Relaxed point defects in SnSb2Te4 (R-3m)

Each is one defect in a periodic cell, named by the atoms that it adds and removes. Nearby atoms may have rearranged, and its site needn't be the most stable one. Unless it was free, the lattice is the bulk crystal's, which may come from another functional.

One Te vacancy (Sb14Sn7Te27, charge +2), relaxed in r2SCAN+rVV10:
48
Lattice="-10.842 3.7558 0 -2.1684 11.2674 0 0 -5.0077 -13.9723" pbc="T T T"
Sn -2.195 -1.274 -13.963
Sn -4.299 2.464 -13.971
Sn -2.168 6.256 -13.935
Te -8.657 0.019 -12.101
Te -2.189 3.738 -12.086
Te -4.366 7.526 -12.074
Te -4.342 -0.025 -12.023
Te -10.828 3.709 -11.993
Te -6.515 3.773 -12.004
Te -8.716 7.502 -11.949
Sb -10.845 1.476 -10.181
Sb -4.531 4.911 -10.192
Sb -10.658 8.687 -10.169
Sb -2.229 1.32 -10.065
Sb -6.548 1.195 -10.049
Sb -8.685 5.013 -9.96
Sb -6.432 8.785 -10.045
Te -2.115 -1.194 -8.378
Te -4.357 2.506 -8.386
Te -6.469 6.245 -8.361
Te -10.823 6.284 -8.374
Te -8.629 9.981 -8.371
Te -8.678 2.474 -8.342
Te -4.373 -0.004 -5.598
Te -6.536 3.74 -5.598
Te -10.858 3.769 -5.59
Te -2.186 3.755 -5.573
Te -8.7 7.516 -5.607
Te -4.328 7.485 -5.609
Te -10.889 11.218 -5.597
Sb -8.667 5.032 -3.957
Sb -6.498 1.234 -3.898
Sb -2.168 1.244 -3.91
Sb -4.345 4.999 -3.934
Sb -10.835 8.744 -3.882
Sb -2.123 8.722 -3.932
Sb -6.487 8.765 -3.925
Te -8.668 2.525 -1.87
Te -4.325 2.511 -1.897
Te -10.84 6.253 -1.869
Te -6.493 6.268 -1.889
Te -2.153 6.271 -1.892
Te -8.665 10.026 -1.896
Te -4.337 10.003 -1.87
Sn -8.697 7.466 -0.097
Sn -10.887 11.35 -0.104
Sn -6.422 11.276 -0.124
Sn -6.498 3.822 -0.02

One Te vacancy (Sb14Sn7Te27, charge -2), relaxed in r2SCAN+rVV10:
48
Lattice="-10.842 3.7558 0 -2.1684 11.2674 0 0 -5.0077 -13.9723" pbc="T T T"
Sn -6.471 -1.333 -13.922
Sn -4.322 2.471 -13.914
Sn -6.546 6.255 -13.875
Te -2.168 3.667 -12.181
Te -10.792 3.834 -12.21
Te -4.328 7.541 -12.169
Te -4.34 -0.054 -12.111
Te -6.503 3.676 -12.145
Te -8.661 7.503 -12.114
Te -8.815 -0.375 -11.672
Sb -4.086 5.082 -10.226
Sb -8.647 5.035 -10.052
Sb -6.466 1.159 -10.04
Sb -10.835 1.33 -9.999
Sb -2.047 1.274 -9.988
Sb -6.535 8.802 -9.981
Sb -12.265 9.947 -9.182
Te -4.2 2.61 -8.483
Te -10.765 6.251 -8.462
Te -8.598 2.511 -8.398
Te -6.378 6.232 -8.426
Te -8.586 10.016 -8.394
Te -2.179 -1.256 -8.288
Te -2.143 3.791 -5.675
Te -4.285 7.424 -5.668
Te -8.68 7.461 -5.661
Te -4.342 0.022 -5.634
Te -10.87 3.688 -5.647
Te -6.508 3.711 -5.631
Te -10.841 11.208 -5.627
Sb -2.139 1.164 -3.956
Sb -6.496 8.669 -3.967
Sb -6.472 1.266 -3.945
Sb -8.621 4.97 -3.894
Sb -4.241 5.009 -3.917
Sb -10.824 8.713 -3.919
Sb -2.125 8.761 -3.913
Te -8.64 2.51 -1.972
Te -10.838 6.23 -1.955
Te -2.13 6.24 -1.973
Te -6.481 6.251 -2.021
Te -4.294 9.995 -1.971
Te -4.361 2.489 -1.886
Te -8.631 9.887 -1.91
Sn -2.124 3.766 -0.041
Sn -8.638 7.488 -0.029
Sn -10.766 11.246 -0.031
Sn -2.231 11.221 -0.033

One Sb vacancy (Sb13Sn7Te28, charge -3), relaxed in r2SCAN+rVV10:
48
Lattice="-10.842 3.7558 0 -2.1684 11.2674 0 0 -5.0077 -13.9723" pbc="T T T"
Sn -2.189 -1.256 -13.956
Sn -4.351 2.499 -13.969
Sn -6.447 -1.183 -13.866
Sn -8.757 2.523 -13.878
Sn -10.855 6.262 -13.909
Sn -12.978 9.943 -13.902
Te -8.666 0.001 -12.122
Te -4.297 0.027 -12.077
Te -6.506 3.747 -12.115
Te -2.168 3.739 -12.11
Te -10.878 3.75 -12.085
Te -8.675 7.499 -12.099
Te -4.342 7.513 -12.1
Sb -10.844 8.703 -10.056
Sb -10.943 1.296 -10.046
Sb -6.446 1.326 -10.032
Sb -4.371 4.91 -10.006
Sb -8.786 5.06 -10.016
Sb -6.413 8.802 -10.024
Te -2.144 -1.227 -8.459
Te -4.305 2.48 -8.464
Te -10.878 6.252 -8.483
Te -8.691 2.518 -8.379
Te -2.148 6.216 -8.394
Te -6.497 6.273 -8.388
Te -8.62 10.039 -8.402
Te -4.35 0.011 -5.637
Te -2.185 3.742 -5.61
Te -10.866 3.763 -5.606
Te -6.556 3.756 -5.596
Te -8.674 7.514 -5.606
Te -4.362 7.479 -5.589
Te -10.87 11.274 -5.614
Sb -6.495 1.235 -3.9
Sb -2.156 1.272 -3.896
Sb -8.662 4.994 -3.896
Sb -4.351 5.045 -3.877
Sb -10.83 8.72 -3.881
Sb -6.495 8.756 -3.895
Sb -2.132 8.769 -3.878
Te -10.845 6.285 -1.955
Te -8.655 2.5 -1.926
Te -4.335 2.501 -1.919
Te -6.478 6.263 -1.936
Te -2.144 6.271 -1.933
Te -8.66 10.019 -1.936
Te -4.329 10.013 -1.922
Sn -6.507 11.271 -0.019

One Sn vacancy (Sb14Sn6Te28, charge -2), relaxed in r2SCAN+rVV10:
48
Lattice="-10.842 3.7558 0 -2.1684 11.2674 0 0 -5.0077 -13.9723" pbc="T T T"
Sn -6.564 -1.257 -13.967
Sn -2.14 -1.309 -13.971
Te -8.727 -0.033 -12.1
Te -4.338 -0.018 -12.102
Te -10.846 3.757 -12.092
Te -6.516 3.754 -12.099
Te -2.192 3.781 -12.071
Te -8.675 7.5 -12.089
Te -4.294 7.479 -12.091
Sb -6.597 1.18 -10.192
Sb -2.195 1.359 -10.152
Sb -6.404 8.742 -10.171
Sb -10.865 1.285 -10.068
Sb -8.67 5.018 -10.085
Sb -4.344 4.996 -10.112
Sb -10.823 8.792 -10.085
Te -2.131 -1.25 -8.391
Te -8.638 2.512 -8.4
Te -4.32 2.509 -8.421
Te -10.807 6.282 -8.403
Te -6.475 6.267 -8.406
Te -2.145 6.264 -8.4
Te -8.647 10.015 -8.435
Te -6.528 3.747 -5.571
Te -2.195 3.732 -5.579
Te -10.859 3.75 -5.578
Te -8.683 7.502 -5.558
Te -4.364 7.504 -5.58
Te -10.872 11.266 -5.588
Te -4.359 0.001 -5.545
Sb -2.184 1.223 -3.897
Sb -8.664 5.018 -3.865
Sb -4.337 4.998 -3.897
Sb -2.14 8.73 -3.913
Sb -6.601 1.274 -3.81
Sb -10.81 8.656 -3.831
Sb -6.412 8.836 -3.788
Te -8.708 2.535 -1.888
Te -4.329 2.513 -1.893
Te -10.809 6.233 -1.91
Te -6.486 6.263 -1.882
Te -2.157 6.256 -1.89
Te -8.665 10.033 -1.878
Te -4.277 10.046 -1.882
Sn -8.706 7.482 -0.003
Sn -4.298 7.543 -0.005
Sn -10.87 11.323 -0.007
Sn -6.441 11.271 -0.015

One interstitial Te atom (Sb14Sn7Te29, charge -2), loosely relaxed in r2SCAN+rVV10:
50
Lattice="-10.842 3.7558 0 -2.1684 11.2674 0 0 -5.0077 -13.9723" pbc="T T T"
Sn -2.25 -1.222 -13.962
Sn -12.991 9.951 -13.951
Sn -4.352 2.503 -13.862
Te -8.687 7.522 -12.273
Te -4.512 -0.053 -12.186
Te -8.669 0.093 -12.169
Te -6.448 4.004 -12.24
Te -1.992 3.598 -12.143
Te -10.841 3.68 -12.069
Te -4.219 7.484 -12.117
Sb -2.359 1.043 -10.178
Sb -6.594 1.683 -10.22
Sb -3.959 4.969 -10.211
Sb -10.889 1.275 -10.056
Sb -6.442 8.308 -10.001
Sb -10.511 9.177 -9.987
Sb -9.001 5.192 -9.925
Te -6.486 -0.505 -8.492
Te -4.26 2.57 -8.495
Te -5.99 5.873 -8.475
Te -2.297 -1.421 -8.389
Te -8.673 2.653 -8.416
Te -11.337 5.796 -8.333
Te -1.97 6.254 -8.349
Te -8.65 7.639 -8.341
Te -4.365 -0.006 -5.584
Te -2.184 3.739 -5.563
Te -6.582 3.793 -5.571
Te -4.347 7.52 -5.585
Te -10.873 3.635 -5.51
Te -10.884 11.223 -5.537
Te -8.769 7.373 -5.156
Sb -2.162 1.195 -3.869
Sb -6.507 1.257 -3.942
Sb -4.355 5.005 -3.915
Sb -6.441 8.746 -3.757
Sb -2.184 8.715 -3.834
Sb -8.686 4.902 -3.692
Sb -10.945 8.756 -3.729
Te -4.336 2.573 -1.977
Te -8.614 10.042 -1.952
Te -2.233 6.214 -1.856
Te -6.47 6.296 -1.902
Te -4.3 10.016 -1.91
Te -10.874 6.222 -1.837
Te -10.872 13.61 -1.85
Sn -6.537 3.736 -0.069
Sn -6.531 11.373 -0.092
Sn -8.637 7.577 -0.013
Sn -10.811 11.191 -0.028

One interstitial Te atom (Sb14Sn7Te29, charge -1, atomic moments summing to 0.6 μB), relaxed in r2SCAN+rVV10:
50
Lattice="-10.842 3.7558 0 -2.1684 11.2674 0 0 -5.0077 -13.9723" pbc="T T T"
Sn -4.321 2.519 -13.852
Sn -12.992 9.984 -13.948
Te -8.678 7.541 -12.268
Te -4.464 -0.075 -12.152
Te -8.654 0.161 -12.215
Te -6.462 3.989 -12.211
Te -2.003 3.648 -12.094
Te -10.852 3.676 -12.073
Te -4.27 7.467 -12.069
Sb -6.512 1.637 -10.255
Sb -2.341 1.082 -10.209
Sb -10.918 1.27 -10.054
Sb -4.039 4.972 -10.129
Sb -8.948 5.052 -10.072
Sb -10.616 9.256 -10.05
Sb -6.505 8.356 -9.996
Te -4.243 2.54 -8.456
Te -8.616 2.597 -8.485
Te -2.299 -1.376 -8.405
Te -6.557 -0.539 -8.436
Te -6.099 5.942 -8.428
Te -8.868 7.681 -8.408
Te -11.188 5.668 -8.325
Te -2.02 6.256 -8.316
Te -4.355 -0.02 -5.582
Te -2.152 3.707 -5.583
Te -6.564 3.798 -5.586
Te -4.337 7.531 -5.58
Te -10.831 3.606 -5.469
Te -10.905 11.229 -5.514
Te -8.708 7.381 -5.198
Sb -2.139 1.184 -3.859
Sb -6.506 1.254 -3.948
Sb -4.332 5.001 -3.946
Sb -10.917 8.744 -3.75
Sb -6.444 8.748 -3.755
Sb -2.195 8.714 -3.797
Sb -8.653 4.913 -3.7
Te -4.334 2.566 -1.971
Te -8.622 10.072 -1.963
Te -6.438 6.292 -1.889
Te -4.291 10.013 -1.874
Te -8.692 2.364 -1.826
Te -10.852 6.225 -1.843
Te -2.198 6.19 -1.837
Sn -6.533 3.741 -0.056
Sn -8.611 7.599 -0.054
Sn -6.553 11.386 -0.094
Sn -2.253 3.753 -0.008
Sn -10.832 11.21 -0.009

One interstitial Sb atom (Sb15Sn7Te28, charge +5), loosely relaxed in r2SCAN+rVV10:
50
Lattice="-10.842 3.7558 0 -2.1684 11.2674 0 0 -5.0077 -13.9723" pbc="T T T"
Sn -6.546 -1.232 -13.927
Sn -6.52 6.242 -13.921
Sn -10.763 6.306 -13.911
Sn -12.896 9.91 -13.911
Sb -2.471 -1.359 -12.175
Te -4.612 0.462 -12.072
Te -8.685 0.001 -11.987
Te -10.802 3.749 -11.969
Te -2.137 3.678 -11.975
Te -6.535 3.786 -11.976
Te -4.16 7.094 -11.966
Te -8.631 7.529 -12.011
Sb -10.882 8.762 -10.068
Sb -10.794 1.157 -9.857
Sb -6.621 1.232 -9.864
Sb -4.364 4.861 -9.927
Sb -8.675 5.049 -9.95
Sb -2.167 1.347 -9.817
Sb -6.554 8.706 -9.744
Te -2.142 6.195 -8.277
Te -10.828 6.316 -8.266
Te -2.149 -1.303 -8.206
Te -4.359 2.407 -8.193
Te -8.715 2.56 -8.229
Te -6.485 6.215 -8.232
Te -8.689 9.964 -8.239
Te -10.85 3.833 -5.684
Te -4.346 -0.059 -5.629
Te -6.5 3.718 -5.607
Te -2.188 3.792 -5.632
Te -8.65 7.526 -5.602
Te -4.339 7.558 -5.641
Te -10.866 11.26 -5.648
Sb -6.556 1.159 -3.974
Sb -2.211 1.239 -4.011
Sb -8.574 4.993 -4.01
Sb -4.319 5.062 -3.997
Sb -10.775 8.774 -3.984
Sb -2.156 8.89 -4.041
Sb -6.447 8.768 -3.853
Te -4.394 2.5 -1.973
Te -2.177 6.442 -1.957
Te -4.313 10.141 -1.954
Te -8.601 2.461 -1.928
Te -10.758 6.189 -1.875
Te -6.483 6.27 -1.887
Te -8.653 10.013 -1.883
Sn -2.148 3.826 -0.962
Sn -4.378 7.694 -0.101
Sn -8.609 7.521 0

One interstitial Sb atom (Sb15Sn7Te28, charge +3), loosely relaxed in r2SCAN+rVV10:
50
Lattice="-10.842 3.7558 0 -2.1684 11.2674 0 0 -5.0077 -13.9723" pbc="T T T"
Sn -10.917 6.185 -13.967
Sn -6.473 -1.29 -13.947
Sn -8.684 2.531 -13.934
Te -8.655 -0.009 -12.095
Te -4.34 0.026 -12.122
Te -10.879 3.732 -12.094
Te -6.504 3.795 -12.095
Te -2.175 3.769 -12.082
Te -8.703 7.485 -12.112
Te -4.327 7.507 -12.114
Sb -6.508 8.802 -10.429
Sb -6.48 1.38 -10.158
Sb -10.759 1.169 -10.107
Sb -2.167 1.36 -10.112
Sb -8.8 4.971 -10.099
Sb -4.293 5.016 -10.119
Sb -10.873 8.743 -10.113
Te -2.068 -1.213 -8.514
Te -6.524 6.134 -8.479
Te -8.696 10.133 -8.514
Te -8.651 2.488 -8.412
Te -4.297 2.54 -8.416
Te -2.128 6.24 -8.4
Te -10.836 6.276 -8.383
Sb -6.502 8.761 -6.993
Te -10.841 3.74 -5.599
Te -6.543 3.718 -5.561
Te -2.192 3.774 -5.568
Te -10.885 11.292 -5.58
Te -4.316 0.12 -5.495
Te -4.312 7.403 -5.459
Te -8.768 7.477 -5.465
Sb -6.548 1.247 -3.858
Sb -2.037 1.29 -3.882
Sb -8.669 4.905 -3.868
Sb -2.131 8.794 -3.861
Sb -10.925 8.853 -3.871
Sb -4.362 4.885 -3.818
Sb -6.498 8.735 -3.552
Te -8.666 2.494 -1.895
Te -4.337 2.473 -1.885
Te -6.503 6.24 -1.855
Te -10.804 6.286 -1.884
Te -2.187 6.274 -1.884
Te -8.682 10.025 -1.865
Te -4.308 10.047 -1.866
Sn -2.156 3.737 -0.045
Sn -10.763 3.833 -0.011
Sn -4.369 7.556 -0.031
Sn -6.505 11.272 -0.003

One interstitial Sb atom (Sb15Sn7Te28, charge +4, atomic moments summing to 0.6 μB), loosely relaxed in r2SCAN+rVV10:
50
Lattice="-10.842 3.7558 0 -2.1684 11.2674 0 0 -5.0077 -13.9723" pbc="T T T"
Sn -6.572 -1.227 -13.954
Sn -8.603 2.516 -13.962
Sn -12.931 9.919 -13.959
Sn -6.534 6.224 -13.949
Sn -10.761 6.328 -13.927
Te -4.672 0.348 -12.108
Sb -2.386 -1.336 -11.996
Te -8.72 0.002 -12.001
Te -2.152 3.683 -11.996
Te -6.524 3.752 -11.979
Te -10.66 3.854 -12.013
Te -4.238 7.078 -12.048
Te -8.615 7.54 -12.013
Sb -10.887 8.771 -10.078
Sb -8.672 5.05 -9.989
Sb -10.809 1.185 -9.856
Sb -6.629 1.24 -9.906
Sb -4.368 4.882 -9.94
Sb -2.162 1.348 -9.843
Sb -6.585 8.698 -9.742
Te -2.137 6.216 -8.295
Te -10.824 6.308 -8.282
Te -2.157 -1.291 -8.174
Te -4.343 2.414 -8.23
Te -8.711 2.564 -8.243
Te -6.463 6.215 -8.212
Te -8.702 9.982 -8.239
Te -10.856 3.817 -5.661
Te -4.353 -0.044 -5.61
Te -6.484 3.739 -5.597
Te -2.178 3.78 -5.617
Te -8.662 7.513 -5.592
Te -4.335 7.552 -5.627
Te -10.862 11.268 -5.645
Sb -6.548 1.157 -3.969
Sb -2.198 1.239 -3.985
Sb -8.559 4.984 -3.985
Sb -4.3 5.067 -3.968
Sb -10.785 8.763 -3.977
Sb -2.155 8.887 -4.015
Sb -6.459 8.765 -3.866
Te -8.623 2.485 -1.975
Te -4.306 10.107 -1.954
Te -4.379 2.498 -1.943
Te -10.777 6.228 -1.888
Te -6.482 6.265 -1.922
Te -2.158 6.398 -1.941
Te -8.668 10.008 -1.909
Sn -2.154 3.815 -0.827
Sn -4.378 7.645 -0.075

One interstitial Sn atom (Sb14Sn8Te28, charge +4), relaxed in r2SCAN+rVV10:
50
Lattice="-10.842 3.7558 0 -2.1684 11.2674 0 0 -5.0077 -13.9723" pbc="T T T"
Sn -6.459 -1.283 -13.969
Sn -10.785 -1.177 -13.966
Sn -8.675 2.514 -13.896
Te -8.65 -0.019 -12.097
Te -4.336 0.022 -12.131
Te -10.886 3.733 -12.11
Te -6.506 3.8 -12.083
Te -2.168 3.757 -12.098
Te -8.713 7.504 -12.139
Te -4.335 7.509 -12.123
Sb -6.534 8.806 -10.454
Sb -6.442 1.418 -10.155
Sb -10.752 1.164 -10.148
Sb -2.198 1.34 -10.095
Sb -8.819 4.982 -10.144
Sb -4.276 5.069 -10.118
Sb -10.898 8.702 -10.105
Te -2.126 -1.268 -8.529
Te -8.657 2.515 -8.45
Te -6.514 6.213 -8.532
Te -8.643 10.078 -8.547
Te -4.295 2.564 -8.399
Te -10.844 6.25 -8.379
Te -2.123 6.277 -8.397
Sn -6.505 8.764 -6.99
Te -6.548 3.694 -5.58
Te -10.834 3.768 -5.599
Te -10.886 11.258 -5.585
Te -2.186 3.748 -5.527
Te -8.722 7.528 -5.457
Te -4.33 0.047 -5.443
Te -4.362 7.454 -5.432
Sb -6.566 1.195 -3.856
Sb -8.638 4.924 -3.883
Sb -2.107 8.832 -3.872
Sb -2.019 1.278 -3.834
Sb -4.401 4.845 -3.825
Sb -10.931 8.859 -3.834
Sb -6.475 8.727 -3.526
Te -8.672 2.505 -1.877
Te -4.331 2.469 -1.896
Te -10.794 6.289 -1.868
Te -2.191 6.283 -1.881
Te -8.673 10.026 -1.854
Te -6.503 6.241 -1.845
Te -4.296 10.027 -1.838
Sn -2.162 3.754 -0.081
Sn -4.379 7.547 -0.008
Sn -10.898 11.197 -0.01
Sn -6.505 11.272 -0.003

One interstitial Sn atom (Sb14Sn8Te28, charge +2), relaxed in r2SCAN+rVV10:
50
Lattice="-10.842 3.7558 0 -2.1684 11.2674 0 0 -5.0077 -13.9723" pbc="T T T"
Sn -8.682 2.531 -13.956
Sn -10.905 6.204 -13.967
Sn -6.475 -1.28 -13.944
Te -8.656 -0.006 -12.112
Te -4.34 0.01 -12.11
Te -10.873 3.732 -12.101
Te -6.512 3.788 -12.106
Te -2.178 3.771 -12.114
Te -8.695 7.494 -12.104
Te -4.336 7.507 -12.101
Sb -6.512 8.794 -10.393
Sb -6.499 1.355 -10.16
Sb -10.778 1.201 -10.108
Sb -2.138 1.355 -10.123
Sb -8.768 4.958 -10.099
Sb -4.314 4.984 -10.117
Sb -10.889 8.769 -10.131
Te -2.025 -1.174 -8.524
Te -6.519 6.097 -8.489
Te -8.749 10.133 -8.533
Te -8.648 2.481 -8.408
Te -4.291 2.515 -8.414
Te -2.145 6.242 -8.406
Te -10.823 6.288 -8.397
Sn -6.504 8.762 -6.993
Te -10.852 3.732 -5.586
Te -6.548 3.741 -5.562
Te -2.193 3.783 -5.575
Te -10.868 11.289 -5.571
Te -4.323 0.155 -5.486
Te -8.814 7.44 -5.452
Te -4.26 7.401 -5.443
Sb -6.528 1.276 -3.858
Sb -2.07 1.304 -3.884
Sb -8.698 4.91 -3.857
Sb -10.905 8.819 -3.869
Sb -4.341 4.91 -3.821
Sb -2.117 8.768 -3.846
Sb -6.494 8.736 -3.585
Te -8.663 2.494 -1.863
Te -4.327 2.479 -1.874
Te -10.812 6.288 -1.879
Te -6.502 6.252 -1.864
Te -2.186 6.274 -1.867
Te -8.672 10.025 -1.877
Te -4.316 10.042 -1.874
Sn -2.159 3.737 -0.023
Sn -10.776 3.817 -0.01
Sn -4.363 7.545 -0.033
Sn -6.505 11.272 -0.004

One interstitial Sn atom (Sb14Sn8Te28, charge +3, atomic moments summing to 0.7 μB), relaxed in r2SCAN+rVV10:
50
Lattice="-10.842 3.7558 0 -2.1684 11.2674 0 0 -5.0077 -13.9723" pbc="T T T"
Sn -6.469 -1.282 -13.958
Sn -8.681 2.521 -13.924
Te -8.651 -0.012 -12.105
Te -4.338 0.018 -12.123
Te -10.88 3.734 -12.104
Te -6.51 3.794 -12.095
Te -2.171 3.765 -12.105
Te -8.705 7.496 -12.121
Te -4.336 7.508 -12.115
Sb -6.524 8.802 -10.423
Sb -6.469 1.388 -10.158
Sb -10.762 1.182 -10.13
Sb -2.169 1.35 -10.107
Sb -8.793 4.97 -10.119
Sb -4.293 5.031 -10.121
Sb -10.889 8.738 -10.118
Te -2.075 -1.222 -8.528
Te -6.515 6.152 -8.51
Te -8.695 10.113 -8.539
Te -8.652 2.496 -8.425
Te -4.294 2.546 -8.407
Te -10.835 6.273 -8.384
Te -2.133 6.261 -8.401
Sn -6.504 8.764 -6.991
Te -10.845 3.748 -5.592
Te -6.547 3.713 -5.57
Te -2.19 3.763 -5.552
Te -10.877 11.274 -5.58
Te -4.328 0.106 -5.469
Te -8.764 7.483 -5.451
Te -4.312 7.422 -5.436
Sb -6.546 1.231 -3.854
Sb -2.05 1.289 -3.858
Sb -8.667 4.914 -3.87
Sb -10.92 8.838 -3.853
Sb -2.115 8.798 -3.861
Sb -4.372 4.878 -3.82
Sb -6.486 8.731 -3.558
Te -8.668 2.498 -1.872
Te -4.329 2.474 -1.883
Te -6.503 6.246 -1.855
Te -10.804 6.288 -1.875
Te -2.188 6.278 -1.876
Te -8.673 10.024 -1.864
Te -4.305 10.034 -1.858
Sn -2.159 3.747 -0.055
Sn -10.781 3.821 -0.002
Sn -4.37 7.547 -0.021
Sn -10.901 11.206 -0.004
Sn -6.505 11.271 -0.004

Te in place of one Sn atom (Sb14Sn6Te29, charge +1, atomic moments summing to 0.6 μB), relaxed in r2SCAN+rVV10:
49
Lattice="-10.842 3.7558 0 -2.1684 11.2674 0 0 -5.0077 -13.9723" pbc="T T T"
Sn -6.491 -1.249 -13.967
Sn -4.342 2.47 -13.966
Sn -10.831 6.243 -13.951
Te -8.703 -0.007 -12.121
Te -4.345 -0.035 -12.059
Te -10.865 3.739 -12.074
Te -6.516 3.733 -12.075
Te -8.671 7.507 -12.09
Te -4.319 7.472 -12.096
Te -2.187 3.595 -11.97
Sb -10.867 1.24 -10.056
Sb -6.509 1.271 -10.065
Sb -2.174 1.253 -10.088
Sb -8.698 5.004 -10.101
Sb -4.356 4.983 -10.067
Sb -10.87 8.741 -10.091
Sb -6.505 8.755 -10.04
Te -8.656 2.52 -8.395
Te -4.335 2.484 -8.376
Te -6.488 6.223 -8.384
Te -2.135 6.232 -8.381
Te -10.819 6.268 -8.392
Te -8.656 10.009 -8.392
Te -2.145 -1.347 -8.345
Te -4.357 -0.001 -5.594
Te -2.196 3.742 -5.594
Te -10.876 3.777 -5.604
Te -6.529 3.786 -5.603
Te -8.679 7.519 -5.61
Te -4.355 7.489 -5.585
Te -10.87 11.357 -5.643
Sb -6.509 1.255 -3.944
Sb -2.143 1.268 -3.894
Sb -8.656 5.022 -3.913
Sb -4.319 5.003 -3.881
Sb -6.505 8.738 -3.917
Sb -10.838 8.756 -3.895
Sb -2.143 8.771 -3.926
Te -10.826 6.414 -2.012
Te -8.695 2.536 -1.883
Te -4.342 2.502 -1.891
Te -6.497 6.277 -1.906
Te -2.152 6.271 -1.909
Te -8.667 10.044 -1.922
Te -4.31 10.015 -1.859
Sn -2.182 3.766 -0.03
Sn -8.672 7.539 -0.014
Sn -6.522 11.257 -0.013
Te -2.171 11.265 -0.003

Sb in place of one Sn atom (Sb33Sn15Te64, charge +1), relaxed in r2SCAN+rVV10:
112
Lattice="8.6736 -5.0077 -13.9723 0 10.0154 -13.9723 8.6736 5.0077 13.9723" pbc="T T T"
Te 8.66 4.998 -22.34
Te 8.689 2.513 -19.582
Te 6.523 6.268 -19.586
Te 10.864 6.271 -19.575
Sb 8.69 0.007 -17.886
Sb 6.515 3.745 -17.867
Sb 10.863 3.743 -17.866
Sb 4.371 7.492 -17.891
Sb 8.689 7.508 -17.867
Sb 13.013 7.496 -17.883
Te 8.675 -2.522 -15.854
Te 6.506 1.254 -15.88
Te 10.842 1.252 -15.881
Te 4.336 5.011 -15.88
Te 8.673 5.009 -15.881
Te 13.01 5.009 -15.881
Te 2.153 8.773 -15.852
Te 6.504 8.764 -15.88
Te 10.841 8.764 -15.881
Te 15.202 8.777 -15.846
Sn 6.498 -1.24 -13.973
Sn 4.335 2.504 -13.973
Sn 8.674 2.507 -13.973
Sn 15.167 6.245 -13.974
Sn 6.508 6.257 -13.973
Sn 10.837 6.257 -13.973
Sn 12.993 10.013 -13.974
Te 8.674 0.001 -12.068
Te 6.506 3.753 -12.068
Te 10.84 3.755 -12.066
Te 4.339 7.507 -12.07
Te 8.673 7.508 -12.066
Te 13.007 7.508 -12.066
Sb 8.654 -2.486 -10.069
Sb 6.491 1.268 -10.074
Sb 10.822 1.268 -10.074
Sb 4.329 5.013 -10.076
Sb 8.655 5.016 -10.069
Sb 12.983 5.015 -10.074
Sb 2.158 8.765 -10.072
Sb 6.493 8.765 -10.076
Sb 10.818 8.766 -10.075
Sb 15.153 8.768 -10.067
Te 6.49 -1.258 -8.366
Te 10.826 -1.261 -8.373
Te 4.319 2.495 -8.369
Te 8.657 2.493 -8.368
Te 12.997 2.494 -8.369
Te 2.156 6.248 -8.372
Te 15.161 6.25 -8.371
Te 6.487 6.25 -8.368
Te 10.825 6.252 -8.368
Te 4.322 10.002 -8.371
Te 8.657 10.007 -8.369
Te 12.992 10.004 -8.367
Te 4.354 0.011 -5.606
Te 8.689 0.007 -5.606
Te 13.024 0.012 -5.602
Te 2.184 3.765 -5.604
Te 6.52 3.764 -5.608
Te 10.859 3.764 -5.606
Te 15.189 3.764 -5.602
Te 4.349 7.52 -5.604
Te 8.689 7.522 -5.607
Te 13.026 7.52 -5.604
Te 6.519 11.275 -5.601
Te 10.856 11.273 -5.608
Sb 2.193 1.247 -3.907
Sb 6.529 1.249 -3.9
Sb 10.852 1.25 -3.899
Sb 15.187 1.248 -3.901
Sb 4.362 4.999 -3.9
Sb 8.69 4.999 -3.906
Sb 13.017 5.002 -3.898
Sb 6.524 8.746 -3.9
Sb 10.854 8.747 -3.9
Sb 8.692 12.5 -3.905
Te 4.339 2.505 -1.908
Te 8.674 2.506 -1.908
Te 13.006 2.506 -1.905
Te 6.506 6.26 -1.908
Te 10.84 6.261 -1.906
Te 8.672 10.013 -1.906
Sn 4.353 0.001 -0.002
Sn 8.672 -0.001 -0.001
Sb 17.345 0 0.001
Sn 2.177 3.768 -0.001
Sn 6.509 3.757 -0.002
Sn 10.837 3.757 -0.002
Sn 4.336 7.511 -0.001
Sn 8.672 7.507 -0.001
Sn 10.847 11.254 0
Te 2.143 1.236 1.872
Te 15.194 1.241 1.877
Te 6.504 1.251 1.907
Te 10.843 1.25 1.905
Te 4.335 5.004 1.907
Te 8.672 5.006 1.906
Te 13.009 5.003 1.906
Te 6.503 8.762 1.907
Te 10.84 8.761 1.907
Te 8.671 12.536 1.881
Sb 4.333 2.518 3.91
Sb 8.656 2.505 3.891
Sb 12.974 2.523 3.918
Sb 6.482 6.271 3.891
Sb 10.831 6.271 3.893
Sb 8.655 10.005 3.913
Te 6.483 3.743 5.601
Te 10.822 3.746 5.61
Te 8.656 7.5 5.607
Te 8.686 5.016 8.367
